Relaxed structures: Ag(001) on Ga-ended Ti2GaC(0001) (211 MAX structure)

The metal film is strained to fit the substrate, and the learned potential PET-MAD placed it. DFT then relaxed the substrate's upper half and the film's two nearest planes, with the rest of the film rigid.

The interface (44 Ag, 24 C, 24 Ga and 48 Ti atoms), relaxed in r2SCAN+rVV10:
140
Lattice="-9.1835 0 0 3.0612 -10.6042 0 0 0 30.3963" pbc="T T F"
Ti -4.593 -9.721 5.5
Ti -1.531 -9.721 5.5
Ti 1.53 -9.721 5.5
Ti -6.123 -7.07 5.5
Ti -3.062 -7.07 5.5
Ti -0.001 -7.07 5.5
Ti -7.654 -4.419 5.5
Ti -4.593 -4.419 5.5
Ti -1.531 -4.419 5.5
Ti -6.123 -1.768 5.5
Ti -3.062 -1.768 5.5
Ti -0.001 -1.768 5.5
C -4.593 -7.954 6.615
C -1.532 -7.954 6.615
C 1.529 -7.954 6.615
C -6.124 -5.303 6.615
C -3.062 -5.303 6.615
C -0.001 -5.303 6.615
C -7.654 -2.652 6.615
C -4.593 -2.652 6.615
C -1.532 -2.652 6.615
C -6.124 -0.001 6.615
C -3.062 -0.001 6.615
C -0.001 -0.001 6.615
Ti -6.124 -8.837 7.781
Ti -3.062 -8.837 7.781
Ti -0.001 -8.837 7.781
Ti -4.593 -6.186 7.781
Ti -1.532 -6.186 7.781
Ti 1.53 -6.186 7.781
Ti -6.123 -3.535 7.781
Ti -3.062 -3.535 7.781
Ti -0.001 -3.535 7.781
Ti -7.654 -0.884 7.781
Ti -4.593 -0.884 7.781
Ti -1.532 -0.884 7.781
Ga -4.592 -9.72 9.957
Ga -1.531 -9.72 9.957
Ga 1.531 -9.72 9.957
Ga -6.122 -7.069 9.957
Ga -3.061 -7.069 9.957
Ga 0 -7.069 9.957
Ga -7.653 -4.418 9.957
Ga -4.592 -4.418 9.957
Ga -1.531 -4.418 9.957
Ga -6.122 -1.767 9.957
Ga -3.061 -1.767 9.957
Ga 0 -1.767 9.957
Ti -3.067 -8.851 12.143
Ti -6.128 -8.845 12.124
Ti -0.019 -8.845 12.132
Ti -4.59 -6.176 12.128
Ti -1.524 -6.183 12.144
Ti 1.522 -6.177 12.137
Ti -1.537 -0.891 12.148
Ti -6.133 -3.525 12.168
Ti -3.064 -3.525 12.155
Ti 0.003 -3.53 12.171
Ti -7.659 -0.893 12.171
Ti -4.617 -0.893 12.163
C 1.514 -7.958 13.247
C 3.055 -10.602 13.286
C -1.537 -7.963 13.276
C -4.594 -7.947 13.251
C -6.126 -5.297 13.275
C -3.048 -5.292 13.271
C 0.007 -5.304 13.299
C -7.66 -2.651 13.328
C -4.611 -2.652 13.313
C -1.529 -2.643 13.301
C -6.144 -0.011 13.317
C -3.087 -0.008 13.276
Ti -4.611 -9.686 14.435
Ti -1.552 -9.728 14.444
Ti 1.504 -9.723 14.388
Ti -6.139 -7.08 14.372
Ti -3.06 -7.061 14.399
Ti -0.003 -7.089 14.427
Ti -4.582 -4.438 14.428
Ti -1.515 -4.411 14.443
Ti -3.075 -1.766 14.438
Ti -7.643 -4.433 14.473
Ti -6.143 -1.775 14.506
Ti -0.009 -1.747 14.469
Ga -6.371 -8.774 16.51
Ga -4.636 -6.35 16.465
Ga -0.068 -9.017 16.61
Ga -3.05 -8.632 16.6
Ga 1.569 -6.339 16.576
Ga -1.459 -6.092 16.569
Ga -2.964 -3.58 16.552
Ga -1.617 -0.841 16.564
Ga -5.911 -3.804 16.716
Ga 0.341 -3.285 16.731
Ga -4.599 -1.019 16.717
Ga -7.649 -0.514 16.728
Ag -1.294 -4.249 18.616
Ag 0.95 -7.848 18.712
Ag -7.569 -4.818 18.68
Ag -6.595 -2.071 18.665
Ag -0.189 -1.362 18.681
Ag -2.626 -9.991 18.767
Ag -5.317 -8.951 18.802
Ag -2.106 -7.129 18.797
Ag -3.983 -3.07 18.826
Ag -2.964 -0.229 18.758
Ag -4.817 -5.905 18.92
Ag -0.139 -6.007 20.649
Ag 1.88 -9.875 20.675
Ag -0.898 -8.899 20.714
Ag -6.56 -6.982 20.745
Ag 0.672 -3.132 20.699
Ag -2.048 -2.168 20.692
Ag -7.629 -0.28 20.722
Ag -3.745 -7.956 20.808
Ag -2.904 -5.039 20.758
Ag -5.754 -4.035 20.768
Ag -4.835 -1.186 20.767
Ag -2.771 -9.869 22.68
Ag -5.554 -8.905 22.68
Ag 0.847 -7.941 22.68
Ag -1.936 -6.977 22.68
Ag -4.719 -6.013 22.68
Ag -7.502 -5.048 22.68
Ag -1.101 -4.085 22.68
Ag -3.884 -3.121 22.68
Ag -6.667 -2.156 22.68
Ag -0.266 -1.192 22.68
Ag -3.049 -0.228 22.68
Ag 1.821 -9.869 24.718
Ag -0.962 -8.905 24.718
Ag -3.745 -7.941 24.718
Ag -6.528 -6.977 24.718
Ag -0.127 -6.013 24.718
Ag -2.91 -5.048 24.718
Ag -5.693 -4.085 24.718
Ag 0.708 -3.121 24.718
Ag -2.075 -2.156 24.718
Ag -4.858 -1.192 24.718
Ag -7.641 -0.228 24.718

The substrate's slab alone (24 C, 24 Ga and 48 Ti atoms), relaxed in r2SCAN+rVV10:
96
Lattice="-9.1835 0 0 3.0612 -10.6042 0 0 0 30.3963" pbc="T T F"
Ti -4.593 -9.721 5.5
Ti -1.531 -9.721 5.5
Ti 1.53 -9.721 5.5
Ti -6.123 -7.07 5.5
Ti -3.062 -7.07 5.5
Ti -0.001 -7.07 5.5
Ti -7.654 -4.419 5.5
Ti -4.593 -4.419 5.5
Ti -1.531 -4.419 5.5
Ti -6.123 -1.768 5.5
Ti -3.062 -1.768 5.5
Ti -0.001 -1.768 5.5
C -4.593 -7.954 6.615
C -1.532 -7.954 6.615
C 1.529 -7.954 6.615
C -6.124 -5.303 6.615
C -3.062 -5.303 6.615
C -0.001 -5.303 6.615
C -7.654 -2.652 6.615
C -4.593 -2.652 6.615
C -1.532 -2.652 6.615
C -6.124 -0.001 6.615
C -3.062 -0.001 6.615
C -0.001 -0.001 6.615
Ti -6.124 -8.837 7.781
Ti -3.062 -8.837 7.781
Ti -0.001 -8.837 7.781
Ti -4.593 -6.186 7.781
Ti -1.532 -6.186 7.781
Ti 1.53 -6.186 7.781
Ti -6.123 -3.535 7.781
Ti -3.062 -3.535 7.781
Ti -0.001 -3.535 7.781
Ti -7.654 -0.884 7.781
Ti -4.593 -0.884 7.781
Ti -1.532 -0.884 7.781
Ga -4.592 -9.72 9.957
Ga -1.531 -9.72 9.957
Ga 1.531 -9.72 9.957
Ga -6.122 -7.069 9.957
Ga -3.061 -7.069 9.957
Ga 0 -7.069 9.957
Ga -7.653 -4.418 9.957
Ga -4.592 -4.418 9.957
Ga -1.531 -4.418 9.957
Ga -6.122 -1.767 9.957
Ga -3.061 -1.767 9.957
Ga 0 -1.767 9.957
Ti -6.122 -3.537 12.147
Ti -0.001 -3.538 12.148
Ti -7.653 -0.882 12.146
Ti -4.589 -0.883 12.149
Ti -1.532 -0.884 12.15
Ti -6.124 -8.835 12.154
Ti -3.062 -8.835 12.152
Ti 0 -8.837 12.154
Ti -4.592 -6.188 12.154
Ti -1.532 -6.186 12.156
Ti 1.529 -6.188 12.153
Ti -3.062 -3.535 12.152
C -3.061 -10.602 13.276
C -4.592 -7.954 13.287
C -1.532 -7.953 13.286
C 1.53 -7.953 13.287
C -6.123 -5.304 13.282
C -3.063 -5.302 13.285
C -0.001 -5.303 13.285
C -7.651 -2.653 13.273
C -4.591 -2.65 13.279
C -1.532 -2.652 13.279
C -3.06 -0.002 13.285
C 0 0 13.278
Ti -4.593 -9.722 14.448
Ti -1.53 -9.721 14.444
Ti 1.534 -9.724 14.449
Ti -7.651 -4.418 14.445
Ti -4.598 -4.416 14.442
Ti -1.531 -4.412 14.449
Ti -6.122 -1.764 14.433
Ti 0.003 -1.772 14.432
Ti -6.121 -7.069 14.455
Ti -3.063 -7.069 14.456
Ti -0.002 -7.069 14.451
Ti -3.058 -1.768 14.454
Ga 0.013 -8.889 16.596
Ga -6.127 -8.831 16.594
Ga -3.05 -8.843 16.587
Ga -4.611 -6.154 16.599
Ga -1.529 -6.152 16.589
Ga 1.509 -6.194 16.598
Ga -3.083 -3.566 16.59
Ga -6.133 -3.481 16.571
Ga 0.022 -3.538 16.575
Ga -7.632 -0.879 16.58
Ga -4.606 -0.887 16.585
Ga -1.475 -0.914 16.588

The substrate's slab alone (24 C, 24 Ga and 48 Ti atoms), relaxed in r2SCAN+rVV10:
96
Lattice="-9.1835 0 0 3.0612 -10.6042 0 0 0 30.3963" pbc="T T F"
Ti -4.593 -9.721 5.5
Ti -1.531 -9.721 5.5
Ti 1.53 -9.721 5.5
Ti -6.123 -7.07 5.5
Ti -3.062 -7.07 5.5
Ti -0.001 -7.07 5.5
Ti -7.654 -4.419 5.5
Ti -4.593 -4.419 5.5
Ti -1.531 -4.419 5.5
Ti -6.123 -1.768 5.5
Ti -3.062 -1.768 5.5
Ti -0.001 -1.768 5.5
C -4.593 -7.954 6.615
C -1.532 -7.954 6.615
C 1.529 -7.954 6.615
C -6.124 -5.303 6.615
C -3.062 -5.303 6.615
C -0.001 -5.303 6.615
C -7.654 -2.652 6.615
C -4.593 -2.652 6.615
C -1.532 -2.652 6.615
C -6.124 -0.001 6.615
C -3.062 -0.001 6.615
C -0.001 -0.001 6.615
Ti -6.124 -8.837 7.781
Ti -3.062 -8.837 7.781
Ti -0.001 -8.837 7.781
Ti -4.593 -6.186 7.781
Ti -1.532 -6.186 7.781
Ti 1.53 -6.186 7.781
Ti -6.123 -3.535 7.781
Ti -3.062 -3.535 7.781
Ti -0.001 -3.535 7.781
Ti -7.654 -0.884 7.781
Ti -4.593 -0.884 7.781
Ti -1.532 -0.884 7.781
Ga -4.592 -9.72 9.957
Ga -1.531 -9.72 9.957
Ga 1.531 -9.72 9.957
Ga -6.122 -7.069 9.957
Ga -3.061 -7.069 9.957
Ga 0 -7.069 9.957
Ga -7.653 -4.418 9.957
Ga -4.592 -4.418 9.957
Ga -1.531 -4.418 9.957
Ga -6.122 -1.767 9.957
Ga -3.061 -1.767 9.957
Ga 0 -1.767 9.957
Ti -6.122 -8.837 12.141
Ti -3.061 -8.837 12.141
Ti 0 -8.837 12.141
Ti -4.592 -6.186 12.141
Ti -1.531 -6.186 12.141
Ti 1.531 -6.186 12.141
Ti -6.122 -3.535 12.141
Ti -3.061 -3.535 12.141
Ti 0 -3.535 12.141
Ti -7.653 -0.884 12.141
Ti -4.592 -0.884 12.141
Ti -1.531 -0.884 12.141
C -4.592 -7.953 13.272
C -1.531 -7.953 13.272
C 1.531 -7.953 13.272
C -6.122 -5.302 13.272
C -3.061 -5.302 13.272
C 0 -5.302 13.272
C -7.653 -2.651 13.272
C -4.592 -2.651 13.272
C -1.531 -2.651 13.272
C -6.122 0 13.272
C -3.061 0 13.272
C 0 0 13.272
Ti -4.591 -9.721 14.435
Ti -1.53 -9.721 14.435
Ti 1.531 -9.721 14.435
Ti -6.122 -7.07 14.435
Ti -3.061 -7.07 14.435
Ti 0 -7.07 14.435
Ti -7.652 -4.419 14.435
Ti -4.591 -4.419 14.435
Ti -1.53 -4.419 14.435
Ti -6.122 -1.768 14.435
Ti -3.061 -1.768 14.435
Ti 0 -1.768 14.435
Ga -6.123 -8.837 16.572
Ga -3.062 -8.837 16.572
Ga -0.001 -8.837 16.572
Ga -4.593 -6.186 16.572
Ga -1.532 -6.186 16.572
Ga 1.53 -6.186 16.572
Ga -6.123 -3.535 16.572
Ga -3.062 -3.535 16.572
Ga -0.001 -3.535 16.572
Ga -7.654 -0.884 16.572
Ga -4.593 -0.884 16.572
Ga -1.532 -0.884 16.572

The strained film alone (44 Ag atoms), relaxed in r2SCAN+rVV10:
44
Lattice="-9.1835 0 0 3.0612 -10.6042 0 0 0 30.3963" pbc="T T F"
Ag -2.617 -9.671 19.048
Ag -5.399 -8.707 19.048
Ag 1.001 -7.743 19.048
Ag -1.782 -6.779 19.048
Ag -4.565 -5.815 19.048
Ag -7.348 -4.851 19.048
Ag -0.947 -3.887 19.048
Ag -3.73 -2.923 19.048
Ag -6.513 -1.959 19.048
Ag -0.112 -0.995 19.048
Ag -2.895 -0.031 19.048
Ag 1.976 -9.671 20.958
Ag -0.807 -8.707 20.958
Ag -3.59 -7.743 20.958
Ag -6.373 -6.779 20.958
Ag 0.028 -5.814 20.958
Ag -2.755 -4.85 20.958
Ag -5.538 -3.886 20.958
Ag -8.321 -2.922 20.958
Ag -1.92 -1.958 20.958
Ag -4.703 -0.994 20.958
Ag -7.486 -0.03 20.958
Ag -2.614 -9.669 22.917
Ag -5.397 -8.705 22.917
Ag 1.004 -7.741 22.917
Ag -1.779 -6.777 22.917
Ag -4.562 -5.813 22.917
Ag -7.345 -4.849 22.917
Ag -0.944 -3.885 22.917
Ag -3.727 -2.921 22.917
Ag -6.51 -1.957 22.917
Ag -0.109 -0.993 22.917
Ag -2.892 -0.029 22.917
Ag 1.978 -9.669 24.955
Ag -0.805 -8.705 24.955
Ag -3.588 -7.741 24.955
Ag -6.371 -6.777 24.955
Ag 0.03 -5.813 24.955
Ag -2.753 -4.849 24.955
Ag -5.536 -3.885 24.955
Ag -8.319 -2.921 24.955
Ag -1.918 -1.957 24.955
Ag -4.701 -0.993 24.955
Ag -7.484 -0.029 24.955
